Relaxed surfaces of Ni2Pt5O12 (P2/m)

Miller indices refer to the conventional cell with roughly a = 5.3 Å, b = 9.2 Å, c = 4.8 Å, beta = 111.8°. A slab's termination, or an adsorbate's site, needn't be the most stable one. Unless it was free, the lattice is the bulk crystal's, which may come from another functional.

A (001) slab (12 Ni, 72 O and 30 Pt atoms), relaxed in r2SCAN+U:
114
Lattice="10.6718 0 0 5.2556 9.288 0 0 0 28.2441" pbc="T T F"
Ni 5.283 9.241 7.382
O 6.175 7.711 8.286
O 1.019 1.245 8.434
O 14.342 9.014 8.434
O 6.347 1.282 8.522
O 9 2.867 8.48
O 6.292 4.36 8.518
O 11.686 4.395 8.522
O 3.636 5.917 8.529
O 9.034 5.959 8.518
O 8.987 9.038 8.529
O 3.67 2.858 8.574
O 11.633 7.502 8.574
Pt 7.24 2.851 9.447
Pt 9.881 4.391 9.447
Ni 7.236 5.892 9.375
Pt 4.587 1.303 9.514
Ni 9.895 1.333 9.535
Pt 1.873 2.846 9.512
Pt 4.573 4.401 9.528
Pt 12.535 5.937 9.514
Pt 4.516 7.482 9.457
Pt 9.845 7.475 9.528
Pt 7.192 9.042 9.457
Pt 12.528 9.06 9.512
O 5.481 6.028 10.432
O 7.982 7.487 10.432
O 2.793 1.281 10.47
O 8.141 1.362 10.482
O 5.465 2.852 10.468
O 10.733 2.874 10.482
O 8.19 4.256 10.52
O 2.729 4.374 10.477
O 10.753 5.936 10.468
O 13.437 7.488 10.47
O 5.484 8.896 10.518
O 10.777 9.067 10.477
Ni 9.021 2.831 11.802
Ni 6.347 7.416 11.778
O 9.88 1.357 13.032
O 7.18 5.987 13.042
O 1.963 2.742 13.15
O 4.646 7.369 13.13
O 7.226 8.874 13.13
O 12.575 8.93 13.15
O 4.637 1.203 13.175
O 7.358 2.74 13.153
O 9.919 4.234 13.153
O 4.61 4.286 13.152
O 12.597 5.845 13.175
O 9.927 7.386 13.152
Pt 2.841 1.18 14.12
Pt 8.194 1.192 14.123
Pt 10.854 2.744 14.123
Pt 5.536 2.756 14.126
Pt 2.833 4.289 14.123
Ni 8.169 4.291 14.146
Pt 5.485 5.836 14.123
Pt 10.803 5.827 14.126
Pt 8.147 7.388 14.123
Pt 13.501 7.397 14.12
Ni 5.463 8.933 14.099
Pt 10.799 8.935 14.123
O 1.019 1.196 15.093
O 6.414 1.194 15.096
O 3.74 2.733 15.071
O 11.729 4.294 15.096
O 6.406 4.35 15.115
O 3.705 5.838 15.094
O 8.986 5.855 15.115
O 11.707 7.379 15.071
O 9.022 8.938 15.094
O 14.385 8.99 15.093
O 9.168 2.579 15.213
O 6.452 7.237 15.203
Ni 10.027 1.105 16.443
Ni 7.285 5.808 16.466
O 8.148 4.328 17.726
O 5.442 8.968 17.725
O 2.911 1.083 17.775
O 8.315 1.062 17.762
O 10.908 2.574 17.762
O 5.584 2.655 17.774
O 2.855 4.157 17.766
O 5.65 5.737 17.812
O 10.867 5.736 17.774
O 8.152 7.196 17.812
O 13.551 7.288 17.775
O 10.903 8.85 17.766
Pt 6.504 1.09 18.732
Pt 3.789 2.633 18.729
Ni 9.154 2.603 18.709
Pt 11.776 4.164 18.732
Pt 3.787 5.749 18.715
Pt 11.769 7.287 18.729
Pt 9.059 8.823 18.715
Pt 1.137 1.085 18.798
Pt 6.44 4.182 18.788
Pt 9.116 5.742 18.788
Pt 14.424 8.833 18.798
Ni 6.396 7.332 18.87
O 4.707 1.078 19.67
O 2.029 2.654 19.722
O 4.645 4.186 19.715
O 12.671 5.722 19.67
O 4.598 7.265 19.726
O 9.997 7.307 19.715
O 12.618 8.829 19.722
O 7.34 8.864 19.726
O 10.048 1.069 19.765
O 7.357 2.691 19.809
O 9.962 4.21 19.809
O 7.457 5.512 19.958
Ni 8.35 3.982 20.863

A (011) slab (12 Ni, 72 O and 30 Pt atoms), relaxed in r2SCAN+U with the first 44 atoms held:
114
Lattice="10.5147 0 0 1.9721 10.5695 0 0 0 27.1326" pbc="T T F"
O 8.206 1.024 11.279
O 9.193 6.309 11.279
Ni 6.637 2.268 11.482
Ni 7.623 7.553 11.482
O 5.067 3.513 11.684
O 6.053 8.798 11.684
O 10.095 3.444 12.006
O 11.081 8.729 12.006
Pt 8.48 4.659 12.178
Pt 9.467 9.944 12.178
O 5.79 0.413 12.453
O 6.776 5.698 12.453
O 0.422 0.564 12.72
O 1.408 5.848 12.72
Pt 9.31 1.77 12.861
Pt 10.296 7.054 12.861
O 7.677 3.026 13.03
O 8.663 8.311 13.03
O 2.268 2.943 13.392
O 3.254 8.228 13.392
Ni 5.914 4.157 13.566
Pt 11.171 4.157 13.566
Ni 6.9 9.442 13.566
Pt 12.157 9.442 13.566
O 8.574 0.086 13.741
O 9.56 5.371 13.741
O 3.165 0.003 14.102
O 4.151 5.288 14.102
Pt 1.531 1.259 14.272
Pt 2.518 6.544 14.272
O 10.419 2.465 14.412
O 11.405 7.75 14.412
O 5.052 2.616 14.68
O 6.038 7.901 14.68
Pt 3.347 3.655 14.954
Pt 4.333 8.94 14.954
O 1.732 4.869 15.127
O 2.718 10.154 15.127
O 6.76 4.801 15.449
O 7.747 10.085 15.449
Ni 4.205 0.76 15.651
Ni 5.191 6.045 15.651
O 2.635 2.005 15.853
O 3.621 7.289 15.853
O 10.611 2.464 7.225
O 11.597 7.749 7.225
Ni 8.908 3.291 7.746
Ni 9.894 8.575 7.746
Pt 9.841 0.728 7.899
O 1.98 4.867 7.905
Pt 10.827 6.012 7.899
O 2.966 10.151 7.905
O 8.081 1.664 8.051
O 9.068 6.949 8.051
O 2.801 2.05 8.606
O 3.787 7.335 8.606
Pt 1.161 3.207 8.77
O 9.954 4.433 8.824
Pt 2.148 8.491 8.77
O 10.94 9.718 8.824
O 4.677 4.43 9.235
O 5.663 9.715 9.235
Pt 2.056 0.343 9.445
Ni 7.452 0.495 9.447
Pt 3.042 5.628 9.445
Ni 8.438 5.78 9.447
O 0.479 1.548 9.678
O 1.465 6.833 9.678
O 5.604 1.499 9.92
O 6.59 6.784 9.92
Pt 3.944 2.749 10.128
Pt 4.93 8.034 10.128
O 2.33 3.945 10.312
O 3.316 9.23 10.312
O 7.5 4.135 10.486
O 8.486 9.42 10.486
Pt 5.777 5.156 10.779
Pt 6.763 10.441 10.779
O 3.179 1.072 10.989
O 4.165 6.356 10.989
O 7.646 1.91 16.157
O 8.632 7.195 16.157
Pt 6.052 3.14 16.342
Pt 7.038 8.425 16.342
O 4.359 4.211 16.617
O 5.345 9.496 16.617
O 9.47 4.279 16.828
O 10.456 9.564 16.828
Pt 6.889 0.234 17.018
Pt 7.875 5.518 17.018
O 5.257 1.514 17.212
O 6.243 6.799 17.212
O 10.337 1.391 17.509
O 11.323 6.676 17.509
Pt 8.748 2.604 17.697
Pt 9.734 7.889 17.697
Ni 3.461 2.794 17.751
Ni 4.447 8.079 17.751
O 7.153 3.829 17.901
O 8.139 9.114 17.901
O 1.689 3.68 18.1
O 2.675 8.965 18.1
Pt 10.673 4.958 18.357
Pt 11.659 10.243 18.357
O 8.036 0.895 18.547
O 9.022 6.18 18.547
Pt 1.041 2.007 18.981
Pt 2.028 7.292 18.981
O 2.812 1.59 19.112
O 3.799 6.875 19.112
O 9.928 3.274 19.195
O 10.914 8.559 19.195
O 0.21 0.463 19.813
O 1.196 5.748 19.813

A (13-3) slab (16 Ni, 96 O and 40 Pt atoms, net moment 3.2 μB), relaxed in r2SCAN+U:
152
Lattice="10.5147 0 0 0.5261 14.9397 0 0 0 27.1876" pbc="T T F"
O 9.68 13.88 7.319
O 7.532 11.824 7.685
O 5.565 9.501 7.881
O 1.603 4.992 8.149
O 3.578 7.23 8.059
O 10.25 3.144 8.359
Ni 0.374 6.551 8.381
O 9.667 8.052 8.443
O 10.868 11.332 8.449
Pt 9.181 12.388 8.374
Ni 10.902 14.764 8.431
O 7.297 6.061 8.631
O 2.09 13.818 8.615
O 3.17 1.606 8.718
Pt 7.111 10.228 8.717
Pt 1.497 2.958 8.753
O 5.411 3.738 8.754
Pt 5.216 7.86 8.821
Pt 3.255 5.548 8.959
O 0.843 1.176 9.557
Ni 10.225 9.653 9.63
O 6.873 8.51 9.675
O 8.657 10.938 9.736
O 4.911 6.14 9.808
Pt 8.392 7.225 9.774
Pt 1.405 12.34 9.816
O 10.215 13.376 9.848
Pt 2.544 0.05 9.918
O 2.934 3.803 9.895
Ni 9.665 2.325 9.997
Pt 4.469 2.541 9.984
Pt 6.436 4.893 9.962
O 9.988 6.015 10.048
O 1.33 8.546 10.059
O 3.041 11.154 10.057
O 4.73 13.803 10.12
O 6.038 1.259 10.154
O 8.011 3.605 10.208
O 0.595 10.947 11.035
O 2.423 13.491 11.148
O 9.324 8.32 11.189
O 3.68 1.126 11.256
O 5.598 3.579 11.298
O 7.514 6.137 11.255
Pt 0.482 7.236 11.344
Pt 2.251 9.78 11.352
Ni 9.392 12.103 11.352
Pt 4.052 12.32 11.37
O 8.849 1.192 11.473
Pt 7.161 2.311 11.477
Ni 9.036 4.784 11.492
O 7.48 13.551 11.55
Pt 5.837 14.829 11.451
O 10.6 3.518 11.593
O 2.073 6.03 11.601
O 3.885 8.606 11.597
O 5.673 11.108 11.557
O 1.492 8.405 12.642
O 10.143 5.982 12.678
O 3.341 10.932 12.665
O 5.11 13.413 12.712
O 6.462 0.967 12.792
Ni 8.369 7.276 12.766
Ni 8.572 14.622 12.849
Pt 9.887 2.177 12.906
O 8.191 3.257 12.92
Pt 1.221 4.692 12.873
Pt 3.114 7.21 12.872
Pt 4.965 9.735 12.885
O 8.448 11.094 12.878
Pt 6.754 12.211 12.858
O 0.993 0.961 13.041
O 4.718 5.995 13.025
O 6.608 8.485 13.046
O 10.153 13.361 12.994
O 2.837 3.49 13.061
O 2.344 5.816 14.142
O 9.09 0.82 14.153
O 0.463 3.311 14.174
O 4.19 8.345 14.163
O 6.074 10.886 14.21
Pt 2.067 2.098 14.332
Pt 3.961 4.616 14.328
O 7.507 6.049 14.277
Pt 5.812 7.128 14.293
Pt 9.472 12.035 14.344
O 7.777 13.149 14.325
Pt 0.744 14.512 14.32
Ni 7.332 2.029 14.43
O 9.236 8.34 14.407
Ni 7.653 9.621 14.351
O 5.554 3.325 14.52
O 0.602 10.833 14.49
O 2.371 13.317 14.542
O 3.688 0.902 14.56
O 1.299 0.7 15.609
O 3.111 3.278 15.602
O 5.1 5.786 15.606
O 10.551 13.136 15.646
Ni 6.665 4.52 15.71
Pt 8.537 6.994 15.721
O 6.849 8.113 15.727
Pt 10.389 9.416 15.749
O 8.744 10.694 15.651
Pt 1.659 11.925 15.833
Pt 4.704 2.072 15.853
O 8.19 3.17 15.944
O 10.101 5.732 15.891
O 1.505 8.178 15.943
Ni 6.833 12.129 15.85
Pt 3.459 14.467 15.853
O 6.372 0.987 15.994
O 3.288 10.753 16.053
O 5.121 13.3 16.17
O 7.688 5.698 16.991
O 9.661 8.046 17.045
O 3.87 0.756 17.146
O 5.713 3.286 17.15
O 0.981 10.441 17.08
O 2.67 13.092 17.147
Pt 9.276 4.405 17.225
Pt 0.714 6.763 17.21
Ni 6.04 6.979 17.206
O 0.287 3.161 17.346
O 2.255 5.496 17.292
Pt 2.641 9.254 17.282
O 6.008 10.866 17.347
Pt 7.316 2.067 17.413
Pt 4.308 11.905 17.386
O 8.836 0.78 17.48
O 7.576 13.305 17.471
O 4.339 8.125 17.641
Ni 6.006 14.589 17.551
Pt 1.931 3.756 18.235
Pt 10.445 1.477 18.408
O 10.286 5.559 18.432
Pt 3.688 6.343 18.441
O 2.015 7.693 18.478
Pt 9.106 14.038 18.505
O 8.457 3.201 18.562
O 3.623 10.425 18.583
O 6.048 1.226 18.737
O 5.364 12.919 18.746
Ni 4.816 2.73 18.803
O 5.448 6.163 18.843
Ni 5.329 9.477 18.769
Pt 7.047 11.851 18.821
O 3.585 4.305 19.041
O 1.594 2.098 19.149
O 10.64 14.774 19.35
O 8.669 12.456 19.553
O 6.566 10.349 19.867

A (13-3) slab (16 Ni, 96 O and 40 Pt atoms, net moment 3.7 μB), relaxed in r2SCAN+U:
152
Lattice="10.5147 0 0 0.5261 14.9397 0 0 0 27.1876" pbc="T T F"
O 9.672 13.878 7.325
O 7.518 11.83 7.711
O 5.523 9.529 7.91
O 1.604 4.99 8.148
O 3.537 7.256 8.078
O 10.253 3.145 8.362
Ni 0.375 6.54 8.384
O 9.673 8.053 8.447
O 10.87 11.331 8.445
Pt 9.181 12.382 8.374
Ni 10.899 14.764 8.435
O 7.379 6.004 8.616
O 2.088 13.816 8.613
O 3.172 1.603 8.711
O 5.432 3.729 8.747
Pt 7.094 10.234 8.727
Pt 1.5 2.959 8.752
Pt 5.192 7.876 8.825
Pt 3.254 5.552 8.962
O 0.845 1.173 9.555
Ni 10.226 9.645 9.636
O 6.872 8.501 9.652
O 8.663 10.925 9.732
O 4.936 6.138 9.768
Pt 8.397 7.222 9.767
Pt 1.404 12.338 9.815
O 10.214 13.371 9.849
Pt 2.546 0.049 9.913
O 2.942 3.803 9.892
Pt 6.454 4.889 9.945
Ni 9.67 2.324 9.999
Pt 4.48 2.538 9.974
O 9.992 6.019 10.057
O 1.326 8.548 10.064
O 3.041 11.154 10.056
O 4.732 13.8 10.117
O 6.046 1.253 10.152
O 8.015 3.6 10.212
O 0.593 10.945 11.032
O 2.424 13.49 11.146
O 3.683 1.128 11.247
O 7.513 6.134 11.242
O 9.322 8.326 11.199
O 5.596 3.574 11.295
Pt 0.479 7.24 11.351
Pt 2.251 9.78 11.353
Ni 9.389 12.099 11.351
Pt 4.052 12.32 11.368
Pt 5.838 14.827 11.448
O 8.851 1.189 11.475
Pt 7.162 2.309 11.478
Ni 9.037 4.784 11.494
O 7.481 13.548 11.55
O 10.6 3.518 11.596
O 2.071 6.032 11.604
O 3.884 8.606 11.6
O 5.674 11.108 11.557
O 1.493 8.409 12.647
O 10.142 5.982 12.683
O 3.341 10.933 12.664
O 5.109 13.413 12.71
O 6.462 0.964 12.791
Ni 8.367 7.28 12.76
Ni 8.573 14.622 12.848
Pt 9.887 2.176 12.908
O 8.19 3.255 12.923
Pt 1.221 4.692 12.874
Pt 3.113 7.211 12.874
Pt 4.964 9.736 12.886
O 8.447 11.094 12.878
Pt 6.753 12.211 12.859
O 0.994 0.96 13.039
O 4.717 5.996 13.024
O 6.608 8.486 13.045
O 10.152 13.359 12.992
O 2.837 3.49 13.059
O 2.344 5.815 14.143
O 9.09 0.818 14.153
O 0.465 3.31 14.176
O 4.191 8.346 14.165
O 6.074 10.886 14.211
Pt 2.069 2.096 14.329
Pt 3.961 4.615 14.326
O 7.508 6.05 14.273
Pt 5.811 7.129 14.291
Ni 7.653 9.621 14.35
Pt 9.471 12.035 14.343
O 7.776 13.149 14.326
Pt 0.745 14.51 14.317
Ni 7.333 2.027 14.432
O 9.237 8.342 14.407
O 5.554 3.324 14.518
O 0.601 10.834 14.491
O 2.371 13.315 14.54
O 3.69 0.898 14.556
O 1.301 0.699 15.605
O 3.113 3.275 15.598
O 5.099 5.787 15.603
O 10.551 13.137 15.645
Ni 6.662 4.521 15.706
Pt 8.536 6.995 15.719
O 6.848 8.115 15.724
O 8.74 10.697 15.651
Pt 4.705 2.069 15.849
Pt 10.386 9.418 15.751
Pt 1.659 11.925 15.833
Pt 3.46 14.465 15.85
O 8.184 3.173 15.948
O 10.102 5.732 15.898
O 1.501 8.18 15.947
Ni 6.834 12.127 15.851
O 6.376 0.982 15.997
O 3.288 10.754 16.054
O 5.123 13.3 16.171
O 7.684 5.702 16.987
O 9.655 8.049 17.046
O 3.871 0.754 17.142
O 5.707 3.287 17.146
O 0.979 10.444 17.083
O 2.671 13.092 17.146
Pt 9.264 4.41 17.236
Pt 0.707 6.766 17.218
Ni 6.035 6.98 17.202
O 2.246 5.501 17.302
Pt 2.638 9.256 17.285
O 6.011 10.871 17.348
Pt 7.308 2.078 17.42
O 0.272 3.163 17.373
Pt 4.308 11.906 17.387
O 8.831 0.797 17.509
O 7.572 13.317 17.481
Ni 6.004 14.595 17.55
O 4.337 8.127 17.642
Pt 1.927 3.758 18.242
Pt 10.48 1.452 18.39
O 10.275 5.567 18.443
Pt 3.685 6.346 18.444
O 2.012 7.7 18.484
Pt 9.116 14.035 18.5
O 8.394 3.25 18.568
O 3.623 10.427 18.584
O 6.039 1.233 18.738
O 5.361 12.918 18.749
Ni 4.808 2.741 18.806
O 5.446 6.163 18.839
Ni 5.328 9.478 18.767
Pt 7.049 11.855 18.823
O 3.583 4.309 19.047
O 1.633 2.068 19.123
O 10.678 14.743 19.318
O 8.682 12.444 19.537
O 6.563 10.355 19.866

A (10-1) slab (12 Ni, 72 O and 30 Pt atoms), relaxed in r2SCAN+U with the first 38 atoms held:
114
Lattice="5.8083 0 0 0 18.4377 0 0 0 25.3522" pbc="T T F"
O 5.529 3.077 11.437
O 5.529 6.142 11.437
O 5.529 12.296 11.437
O 5.529 15.361 11.437
O 2.916 0 11.506
O 2.916 9.219 11.506
Pt 4.213 1.541 11.582
Pt 4.213 4.609 11.582
Pt 4.213 7.678 11.582
Pt 4.213 10.759 11.582
Pt 4.213 13.828 11.582
Pt 4.213 16.897 11.582
O 5.51 0 11.658
O 2.897 3.077 11.727
O 2.897 6.142 11.727
O 5.51 9.219 11.658
O 2.897 12.296 11.727
O 2.897 15.361 11.727
O 3.963 1.488 13.575
O 3.908 4.609 13.594
O 3.963 7.73 13.575
O 3.963 10.707 13.575
O 3.908 13.828 13.594
O 3.963 16.949 13.575
Ni 2.618 0 13.745
Ni 5.522 0 13.745
Pt 2.618 3.049 13.745
Pt 2.618 6.17 13.745
Ni 2.618 9.219 13.745
Ni 5.522 9.219 13.745
Pt 2.618 12.268 13.745
Pt 2.618 15.389 13.745
O 1.273 1.488 13.916
O 1.328 4.609 13.897
O 1.273 7.73 13.916
O 1.273 10.707 13.916
O 1.328 13.828 13.897
O 1.273 16.949 13.916
O 2.606 3.042 6.629
O 2.606 6.182 6.621
O 2.606 12.256 6.621
O 2.606 15.396 6.629
Pt 1.486 4.613 6.987
Pt 1.486 13.825 6.987
Pt 1.596 1.561 7.26
Pt 1.593 7.66 7.255
Pt 1.593 10.778 7.255
Pt 1.596 16.877 7.26
O 0.373 0 7.447
O 2.859 0 7.384
O 0.235 3.061 7.398
O 0.234 6.159 7.398
O 0.372 9.219 7.449
O 2.857 9.219 7.378
O 0.234 12.279 7.398
O 0.235 15.377 7.398
O 1.354 1.513 9.252
O 1.261 4.605 9.307
O 1.357 7.703 9.252
O 1.357 10.735 9.252
O 1.261 13.833 9.307
O 1.354 16.924 9.252
Ni 2.956 0 9.392
Pt 0 3.062 9.408
Pt 0.003 6.154 9.408
Ni 2.958 9.219 9.39
Pt 0.003 12.284 9.408
Pt 0 15.375 9.408
Ni 0.015 0 9.451
Ni 0.019 9.219 9.454
O 4.468 1.485 9.591
O 4.517 4.61 9.567
O 4.47 7.734 9.59
O 4.47 10.704 9.59
O 4.517 13.828 9.567
O 4.468 16.953 9.591
O 5.508 0 15.821
O 2.309 3.076 15.769
O 2.312 6.144 15.77
O 5.51 9.219 15.82
O 2.312 12.294 15.77
O 2.309 15.362 15.769
Pt 0.997 1.541 15.902
O 5.509 3.062 15.932
Pt 0.974 4.609 15.896
O 5.511 6.161 15.942
Pt 1.001 7.679 15.902
Pt 1.001 10.758 15.902
O 5.511 12.276 15.942
Pt 0.974 13.829 15.896
O 5.509 15.375 15.932
Pt 0.997 16.897 15.902
O 2.306 0 15.966
O 2.308 9.219 15.966
O 0.687 1.413 17.892
O 0.574 4.609 17.883
O 0.689 7.806 17.892
O 0.689 10.632 17.892
O 0.574 13.829 17.883
O 0.687 17.024 17.892
Ni 2.533 0 17.97
Ni 5.223 0 18.002
Ni 2.531 9.219 17.967
Ni 5.222 9.219 17.999
Pt 5.093 3.039 18.103
Pt 5.093 6.176 18.093
Pt 5.093 12.261 18.093
Pt 5.093 15.399 18.103
O 3.986 7.904 18.35
O 3.986 10.534 18.35
O 3.986 1.313 18.353
O 3.973 4.61 18.391
O 3.973 13.827 18.391
O 3.986 17.124 18.353

A (31-3) slab (16 Ni, 96 O and 40 Pt atoms), relaxed in r2SCAN+U:
152
Lattice="5.8083 0 0 2.6177 27.993 0 0 0 25.4691" pbc="T T F"
O 5.173 24.311 6.244
O 5.152 21.421 7.132
O 1.096 10.28 7.334
O 5.027 13.576 7.258
Pt 4.135 23.077 7.346
O 5.55 27.224 7.32
Pt 6.162 12.074 7.475
Pt 4.663 25.644 7.523
O 1.162 7.666 7.694
O 4.166 10.162 7.7
Ni 5.64 8.984 7.784
O 2.963 24.658 7.766
Ni 2.576 9.009 7.882
O 4.449 7.569 8.147
Pt 4.252 20.186 8.243
O 2.935 21.721 8.231
Pt 5.946 6.04 8.312
O 1.353 4.523 8.386
O 3.05 18.618 8.646
O 5.537 18.66 8.604
O 1.339 1.39 8.664
O 4.67 4.511 8.67
Pt 6.021 2.958 8.822
O 5.521 15.579 8.806
Pt 4.322 17.09 8.759
O 3.022 15.525 9.001
Ni 2.899 0.076 9.09
Pt 4.347 13.999 9.11
O 4.541 1.465 9.16
O 3.973 26.513 9.237
Ni 0.079 0.012 9.27
O 5.547 12.337 9.315
O 2.954 12.496 9.464
Pt 4.166 10.886 9.576
O 7.13 26.592 9.628
Pt 2.679 24.988 9.747
O 2.855 9.374 9.899
O 5.474 9.392 9.924
Pt 4.18 7.88 10.121
O 3.927 23.495 10.068
O 5.523 6.38 10.232
O 4.02 20.347 10.238
Pt 2.7 21.969 10.223
O 7.193 23.483 10.152
O 2.889 6.377 10.512
Pt 4.234 4.869 10.615
Ni 2.666 18.908 10.639
Ni 5.626 19.015 10.564
O 7.134 20.409 10.586
O 5.564 3.368 10.733
O 3.978 17.334 10.685
O 7.105 17.461 10.944
O 2.925 3.39 10.985
Pt 2.608 15.856 10.988
Pt 4.246 1.856 11.1
O 3.888 14.303 11.094
O 2.932 0.367 11.266
O 5.537 0.353 11.431
O 7.125 14.331 11.353
Pt 2.622 12.781 11.465
O 4 11.243 11.563
Pt 6.834 26.827 11.594
O 8.162 25.315 11.734
O 1.288 11.246 11.905
Ni 2.642 9.78 12.021
Ni 5.534 9.805 11.97
O 5.537 25.328 12.013
O 3.974 8.259 12.081
Pt 6.87 23.803 12.125
O 2.371 22.255 12.228
O 1.274 8.328 12.389
Pt 2.611 6.764 12.489
Pt 6.855 20.76 12.546
O 5.559 22.314 12.49
O 3.905 5.206 12.604
O 5.536 19.23 12.649
O 2.316 19.216 12.818
O 1.329 5.248 12.862
Pt 6.806 17.687 12.921
Pt 2.622 3.69 12.977
O 2.294 16.132 12.977
O 3.959 2.126 13.077
O 5.481 16.191 13.239
Pt 6.791 14.643 13.342
Ni 2.592 0.674 13.445
O 1.26 2.194 13.386
Ni 5.509 0.649 13.497
O 2.315 13.118 13.454
O 6.564 27.201 13.562
O 5.498 13.132 13.733
Pt 6.827 11.619 13.873
O 3.852 27.204 13.904
O 5.506 10.101 14.036
Pt 5.23 25.666 14.002
O 6.535 24.115 14.114
O 2.302 10.086 14.2
Pt 0.988 8.598 14.366
O 3.964 24.144 14.372
O 2.309 7.064 14.481
O 6.555 20.985 14.523
Pt 5.244 22.591 14.479
O 5.478 7.086 14.734
Ni 5.186 19.539 14.827
O 3.874 21.113 14.782
Pt 1 5.585 14.852
O 6.526 18.038 14.881
Ni 2.226 19.432 14.903
O 2.345 4.076 14.955
O 5.519 4.074 15.235
Pt 5.152 16.478 15.244
O 3.832 18.1 15.228
Pt 1.054 2.574 15.346
O 6.468 14.964 15.316
O 3.926 14.951 15.399
O 5.568 1.061 15.542
O 2.379 1.08 15.568
Pt 5.174 13.459 15.72
O 6.531 11.854 15.838
Pt 3.686 27.561 15.89
O 4.898 25.951 16.002
Ni 5.155 10.441 16.196
O 3.88 11.933 16.229
O 8.114 26.11 16.151
O 6.501 8.989 16.307
Ni 2.335 10.377 16.376
Pt 3.505 24.447 16.357
O 4.83 22.922 16.466
Pt 5.021 7.495 16.645
Pt 3.53 21.357 16.708
O 2.331 22.867 16.66
O 0.564 5.942 16.796
O 3.895 9.064 16.802
O 4.803 19.829 16.821
O 2.315 19.786 16.863
O 3.881 5.931 17.081
Pt 5.097 4.414 17.155
O 4.917 16.726 17.236
Pt 3.6 18.261 17.224
O 0.785 2.885 17.32
Ni 2.658 1.445 17.584
Ni 5.402 1.469 17.682
O 4.889 13.789 17.701
O 1.068 0.291 17.766
O 4.072 2.787 17.772
Pt 3.189 12.803 17.943
Pt 7.498 26.372 17.991
O 4.138 0.174 18.133
O 2.301 11.223 18.147
Pt 3.716 15.369 18.121
O 2.825 24.87 18.208
O 2.7 17.025 18.334
O 2.678 14.135 19.223
